Relaxed crystal structures

BaNb7O9 (P4/mmm), relaxed in PBE:
{"group": "P4/mmm", "cell": {"a": 4.216, "c": 12.524}, "sites": [["Ba", "1a", 0, 0, 0], ["Nb", "1d", 0.5, 0.5, 0.5], ["Nb", "2h", 0.5, 0.5, 0.1681], ["Nb", "4i", 0, 0.5, 0.3288], ["O", "1c", 0.5, 0.5, 0], ["O", "2e", 0, 0.5, 0.5], ["O", "2g", 0, 0, 0.3345], ["O", "4i", 0, 0.5, 0.1614]]}

Ba3GeO (Pnma), relaxed in PBE:
{"group": "Pbnm", "cell": {"a": 7.567, "b": 7.698, "c": 10.819}, "sites": [["Ge", "4c", 0.9878, 0.0362, 0.25], ["O", "4b", 0, 0.5, 0], ["Ba", "4c", 0.0764, 0.4822, 0.25], ["Ba", "8d", 0.7129, 0.287, 0.0398]]}

Ba2PbO (I4/mcm), relaxed in PBE:
{"group": "I4/mcm", "cell": {"a": 9.25, "c": 6.574}, "sites": [["Pb", "4a", 0, 0, 0.25], ["O", "4b", 0, 0.5, 0.25], ["Ba", "8h", 0.1448, 0.6448, 0]]}
